Relaxed structures: Al0.75Ga0.25P/GaP on AlP(001)

Each layer is strained to the substrate's lattice, and an alloy is one quasirandom cell.

A superlattice of the two layers (Al19Ga29P48), relaxed in r2SCAN:
96
Lattice="7.7259 0 0 0 7.7259 0 0 0 32.5898" pbc="T T T"
Al 0 0 0.688
Al 3.863 0 0.689
Al 0 3.863 0.687
Ga 3.863 3.863 0.685
P 5.793 0 2.05
P 5.794 3.863 2.05
P 1.933 0 2.051
P 1.932 3.863 2.051
Al 1.933 1.932 3.411
Al 5.793 1.932 3.411
Al 1.932 5.794 3.413
Al 5.793 5.794 3.412
P 0 1.932 4.771
P 3.863 1.932 4.772
P 3.864 5.794 4.774
P 7.724 5.793 4.774
Al 0 0.002 6.134
Ga 3.864 0.002 6.136
Al 0 3.861 6.134
Ga 3.864 3.862 6.136
P 1.932 0 7.498
P 1.931 3.863 7.496
P 5.795 3.864 7.496
P 5.795 7.725 7.498
Al 1.934 1.933 8.855
Ga 5.79 1.933 8.857
Al 1.934 5.793 8.857
Al 5.791 5.793 8.86
P 0.001 1.931 10.217
P 3.862 1.93 10.221
P 0 5.795 10.217
P 3.862 5.796 10.221
Al 3.865 0 11.585
Al 7.725 0 11.58
Ga 3.864 3.861 11.581
Al 7.724 3.863 11.579
P 1.931 0.002 12.944
P 5.795 0 12.946
P 1.93 3.862 12.944
P 5.796 3.863 12.946
Al 1.933 1.932 14.307
Al 5.793 1.932 14.308
Al 1.933 5.794 14.305
Al 5.793 5.794 14.307
P 0 1.933 15.664
P 3.863 1.932 15.665
P 0 5.793 15.663
P 3.862 5.794 15.665
Ga 0 0 17.023
Ga 3.863 0 17.025
Ga 0 3.863 17.025
Ga 3.863 3.863 17.025
P 1.931 0 18.379
P 5.795 0 18.379
P 1.931 3.863 18.38
P 5.794 3.863 18.38
Ga 1.931 1.931 19.733
Ga 5.794 1.931 19.733
Ga 1.931 5.795 19.733
Ga 5.794 5.795 19.733
P 0 1.931 21.087
P 3.863 1.931 21.087
P 0 5.794 21.087
P 3.863 5.794 21.087
Ga 0 0 22.441
Ga 3.863 0 22.441
Ga 0 3.863 22.441
Ga 3.863 3.863 22.441
P 1.931 0 23.794
P 5.794 0 23.794
P 1.931 3.863 23.795
P 5.794 3.863 23.795
Ga 1.931 1.931 25.148
Ga 5.794 1.931 25.148
Ga 1.931 5.795 25.148
Ga 5.794 5.795 25.148
P 0 1.931 26.502
P 3.863 1.931 26.501
P 0 5.795 26.502
P 3.863 5.794 26.501
Ga 0 0 27.856
Ga 3.863 0 27.854
Ga 0 3.863 27.854
Ga 3.863 3.863 27.854
P 1.933 0 29.209
P 5.793 0 29.209
P 1.931 3.863 29.206
P 5.794 3.863 29.206
Ga 1.932 1.933 30.561
Ga 5.794 1.933 30.561
Ga 1.932 5.793 30.561
Ga 5.794 5.793 30.561
P 0 1.932 31.921
P 3.863 1.93 31.919
P 0 5.794 31.921
P 3.863 5.795 31.919
